Relaxed structures: P-3m1 SnS2(0001) on P63/mmc GaS(0001)

1 cell of SnS2(0001) on 1 of GaS(0001), with [2-1-10] along [11-20]; the film is strained by −2.3% and −2.3% in the plane and +2.8% along its normal. The learned potential PET-MAD placed the film on the substrate, for up to three pairs of terminations. DFT then relaxed up to 6 Å on each side of the interface, with the rest of the substrate held and the rest of the film rigid, and the same atoms of each slab alone.

The interface (6 Ga, 14 S and 4 Sn atoms), relaxed in r2SCAN+rVV10:
24
Lattice="3.5784 0 0 -1.7892 3.099 0 0 0 57.6" pbc="T T F"
S 0 2.069 6.612
Ga 1.789 1.036 7.692
Ga 1.791 1.032 10.138
S 0 2.066 11.214
S 1.789 1.033 14.365
Ga 0 2.066 15.439
Ga 0 2.066 17.876
S 1.789 1.033 18.949
S 0 2.066 22.1
Ga 1.789 1.033 23.172
Ga 1.792 1.028 25.608
S 0.003 2.061 26.679
S 1.802 0.989 29.795
Sn 0.014 2.021 31.287
S 1.804 3.054 32.778
S 0.02 2.002 35.889
Sn 1.81 3.035 37.386
S 1.81 0.969 38.882
S 0.02 2.002 41.982
Sn 1.81 3.035 43.479
S 1.81 0.969 44.975
S 0.024 2.002 48.028
Sn 1.816 3.035 49.522
S 1.817 0.968 51.017

The strained slab of P-3m1 SnS2(0001) alone (8 S and 4 Sn atoms), relaxed in r2SCAN+rVV10:
12
Lattice="3.5784 0 0 -1.7892 3.099 0 0 0 34.56" pbc="T T F"
S 1.813 0.957 6.675
Sn 0.025 1.991 8.169
S 1.813 3.022 9.665
S 0.022 1.996 12.757
Sn 1.812 3.03 14.254
S 1.812 0.963 15.75
S 0.022 1.996 18.85
Sn 1.812 3.03 20.347
S 1.812 0.963 21.843
S 0.026 1.996 24.896
Sn 1.818 3.029 26.39
S 1.818 0.962 27.884
